Relaxed structures: Fm-3m Pt(111) on P63/mmc Be(10-10)

12 cells of Pt(111) on 10 of Be(10-10), with [01-1] along [1-213]; the film is strained by +2.6% and −2.1% in the plane and −0.2% along its normal. The learned potential PET-MAD placed the film on the substrate, for up to three pairs of terminations. DFT then relaxed up to 6 Å on each side of the interface, with the rest of the substrate held and the rest of the film rigid, and the same atoms of each slab alone.

The interface (Be120Pt72), relaxed in r2SCAN+rVV10:
192
Lattice="-4.5228 7.1484 0 -6.7842 -7.1484 0 0 0 38.4" pbc="T T F"
Be -7.921 -4.464 7.543
Be -5.66 -4.464 7.543
Be -10.183 -0.89 7.543
Be -7.921 -0.89 7.543
Be -5.66 -0.89 7.543
Be -3.398 -0.89 7.543
Be -1.137 -0.89 7.543
Be -7.921 2.684 7.543
Be -5.66 2.684 7.543
Be -3.398 2.684 7.543
Be -6.788 -6.252 8.09
Be -9.05 -2.678 8.09
Be -6.788 -2.678 8.09
Be -4.527 -2.678 8.09
Be -9.05 0.896 8.09
Be -6.788 0.896 8.09
Be -4.527 0.896 8.09
Be -2.265 0.896 8.09
Be -6.788 4.471 8.09
Be -4.527 4.471 8.09
Be -6.786 -4.468 9.446
Be -4.525 -4.468 9.446
Be -9.047 -0.893 9.446
Be -6.786 -0.893 9.446
Be -4.525 -0.893 9.446
Be -2.263 -0.893 9.446
Be -6.786 2.681 9.446
Be -4.525 2.681 9.446
Be -2.263 2.681 9.446
Be -4.525 6.255 9.446
Be -7.914 -2.681 10.042
Be -5.653 -2.681 10.042
Be -3.391 -2.681 10.042
Be -10.175 0.894 10.042
Be -7.914 0.894 10.042
Be -5.653 0.894 10.042
Be -3.391 0.894 10.042
Be -1.13 0.894 10.042
Be -5.653 4.468 10.042
Be -3.391 4.468 10.042
Be -7.915 -4.468 11.374
Be -5.654 -4.468 11.374
Be -10.177 -0.893 11.374
Be -7.915 -0.893 11.374
Be -5.654 -0.893 11.374
Be -3.392 -0.893 11.374
Be -1.131 -0.893 11.374
Be -7.915 2.681 11.374
Be -5.654 2.681 11.374
Be -3.392 2.681 11.374
Be -6.784 -6.255 11.991
Be -9.046 -2.681 11.991
Be -6.784 -2.681 11.991
Be -4.523 -2.681 11.991
Be -9.046 0.894 11.991
Be -6.784 0.894 11.991
Be -4.523 0.894 11.991
Be -2.261 0.894 11.991
Be -6.784 4.468 11.991
Be -4.523 4.468 11.991
Be -6.784 -4.468 13.296
Be -4.523 -4.468 13.296
Be -9.046 -0.894 13.296
Be -6.784 -0.894 13.296
Be -4.523 -0.894 13.296
Be -2.261 -0.894 13.296
Be -6.784 2.681 13.296
Be -4.523 2.681 13.296
Be -2.261 2.681 13.296
Be -4.523 6.255 13.296
Be -7.911 -2.694 13.925
Be -10.174 0.908 13.915
Be -7.914 0.911 13.918
Be -5.652 0.904 13.929
Be -1.132 0.902 13.938
Be -3.399 4.456 13.925
Be -5.643 -2.691 13.954
Be -3.393 -2.686 13.981
Be -3.393 0.895 13.953
Be -5.665 4.459 13.955
Be -10.21 -0.894 15.204
Be -7.889 -0.895 15.201
Be -5.6 -0.891 15.226
Be -1.181 -0.891 15.231
Be -7.908 -4.47 15.312
Be -5.646 -4.46 15.314
Be -3.386 -0.891 15.272
Be -7.914 2.697 15.345
Be -5.662 2.684 15.34
Be -3.399 2.679 15.318
Be -6.794 -6.245 15.85
Be -9.043 -2.693 15.837
Be -9.05 0.913 15.824
Be -6.783 0.9 15.83
Be -6.757 -2.685 15.889
Be -4.503 0.891 15.89
Be -2.253 0.9 15.913
Be -4.549 4.475 15.884
Be -4.526 -2.679 15.996
Be -6.799 4.483 15.99
Be -9.05 -0.871 16.954
Be -6.729 -0.881 17.024
Be -4.576 6.291 17.051
Be -6.784 -4.439 17.308
Be -4.526 -0.87 17.262
Be -2.252 -0.843 17.29
Be -4.51 2.722 17.329
Be -2.253 2.734 17.343
Be -6.785 2.707 17.48
Be -4.549 -4.487 17.556
Be -7.92 0.717 17.647
Be -7.983 -2.49 17.681
Be -10.118 0.73 17.683
Be -5.733 0.851 17.677
Be -3.335 4.654 17.654
Be -3.447 0.926 17.846
Be -1.029 0.907 17.823
Be -5.828 -2.574 17.914
Be -5.494 4.584 17.861
Be -3.38 -2.591 17.975
Pt -9.075 -0.756 19.228
Pt -6.247 -0.706 19.274
Pt -5.124 6.394 19.296
Pt -3.425 -0.731 19.365
Pt -6.179 -5.393 19.466
Pt -7.84 1.742 19.508
Pt -4.972 1.732 19.508
Pt -2.179 1.734 19.544
Pt -7.565 -3.106 19.686
Pt -4.746 -3.111 19.733
Pt -6.471 4.018 19.715
Pt -3.636 4.018 19.667
Pt -9.23 0.861 21.743
Pt -7.761 -1.466 21.79
Pt -4.935 -1.472 21.839
Pt -2.094 -1.48 21.841
Pt -6.404 0.863 21.764
Pt -3.576 0.865 21.802
Pt -0.73 0.86 21.773
Pt -3.793 5.667 21.788
Pt -5.056 3.232 21.948
Pt -2.22 3.246 21.928
Pt -6.167 -3.921 21.953
Pt -7.872 3.223 21.98
Pt -10.627 0.078 24.047
Pt -7.808 0.081 24.049
Pt -7.599 -4.706 24.124
Pt -4.774 -4.713 24.141
Pt -9.144 -2.285 24.1
Pt -6.33 -2.283 24.11
Pt -3.494 -2.28 24.122
Pt -4.981 0.086 24.072
Pt -2.146 0.085 24.068
Pt -6.462 2.438 24.143
Pt -3.634 2.448 24.13
Pt -5.178 4.862 24.112
Pt -6.163 -5.458 26.333
Pt -7.671 -3.075 26.333
Pt -4.844 -3.075 26.333
Pt -9.179 -0.693 26.333
Pt -6.352 -0.693 26.333
Pt -3.525 -0.693 26.333
Pt -0.698 -0.693 26.333
Pt -7.859 1.69 26.333
Pt -5.033 1.69 26.333
Pt -2.206 1.69 26.333
Pt -6.54 4.073 26.333
Pt -3.713 4.073 26.333
Pt -6.237 -3.861 28.575
Pt -7.745 -1.479 28.575
Pt -4.918 -1.479 28.575
Pt -2.091 -1.479 28.575
Pt -9.252 0.904 28.575
Pt -6.425 0.904 28.575
Pt -3.599 0.904 28.575
Pt -0.772 0.904 28.575
Pt -7.933 3.287 28.575
Pt -5.106 3.287 28.575
Pt -2.28 3.287 28.575
Pt -3.787 5.67 28.575
Pt -7.624 -4.647 30.856
Pt -4.797 -4.647 30.856
Pt -9.132 -2.264 30.856
Pt -6.305 -2.264 30.856
Pt -3.478 -2.264 30.856
Pt -10.639 0.118 30.856
Pt -7.812 0.118 30.856
Pt -4.986 0.118 30.856
Pt -2.159 0.118 30.856
Pt -6.493 2.501 30.856
Pt -3.666 2.501 30.856
Pt -5.174 4.884 30.856

The strained slab of Fm-3m Pt(111) alone (Pt72), relaxed in r2SCAN+rVV10:
72
Lattice="-4.5228 7.1484 0 -6.7842 -7.1484 0 0 0 25.6" pbc="T T F"
Pt -6.126 -5.559 7.207
Pt -7.633 -3.176 7.207
Pt -4.807 -3.176 7.207
Pt -9.141 -0.793 7.207
Pt -6.315 -0.793 7.207
Pt -3.488 -0.793 7.207
Pt -7.822 1.59 7.207
Pt -4.997 1.59 7.207
Pt -2.169 1.59 7.208
Pt -6.504 3.973 7.207
Pt -3.676 3.973 7.207
Pt -5.184 6.355 7.207
Pt -6.227 -3.917 9.483
Pt -7.735 -1.534 9.483
Pt -4.908 -1.534 9.483
Pt -2.082 -1.533 9.483
Pt -9.242 0.849 9.483
Pt -6.416 0.849 9.483
Pt -3.589 0.849 9.482
Pt -0.762 0.849 9.483
Pt -7.923 3.232 9.483
Pt -5.097 3.232 9.483
Pt -2.27 3.232 9.483
Pt -3.777 5.615 9.483
Pt -7.635 -4.661 11.702
Pt -4.809 -4.661 11.702
Pt -9.143 -2.278 11.702
Pt -6.316 -2.278 11.702
Pt -3.49 -2.278 11.702
Pt -10.651 0.105 11.702
Pt -7.824 0.105 11.702
Pt -4.997 0.105 11.702
Pt -2.17 0.105 11.702
Pt -6.505 2.488 11.702
Pt -3.678 2.488 11.702
Pt -5.186 4.871 11.702
Pt -6.19 -5.41 13.92
Pt -7.698 -3.028 13.92
Pt -4.871 -3.028 13.92
Pt -9.205 -0.645 13.92
Pt -6.378 -0.645 13.92
Pt -3.552 -0.645 13.92
Pt -0.725 -0.645 13.92
Pt -7.886 1.738 13.92
Pt -5.059 1.738 13.92
Pt -2.232 1.738 13.92
Pt -6.567 4.121 13.92
Pt -3.74 4.121 13.92
Pt -6.264 -3.814 16.162
Pt -7.771 -1.431 16.162
Pt -4.944 -1.431 16.162
Pt -2.118 -1.431 16.162
Pt -9.279 0.952 16.162
Pt -6.452 0.952 16.162
Pt -3.625 0.952 16.162
Pt -0.798 0.952 16.162
Pt -7.96 3.335 16.162
Pt -5.133 3.335 16.162
Pt -2.306 3.335 16.162
Pt -3.814 5.718 16.162
Pt -7.651 -4.599 18.443
Pt -4.824 -4.599 18.443
Pt -9.158 -2.217 18.443
Pt -6.331 -2.217 18.443
Pt -3.505 -2.217 18.443
Pt -10.666 0.166 18.443
Pt -7.839 0.166 18.443
Pt -5.012 0.166 18.443
Pt -2.185 0.166 18.443
Pt -6.52 2.549 18.443
Pt -3.693 2.549 18.443
Pt -5.201 4.932 18.443
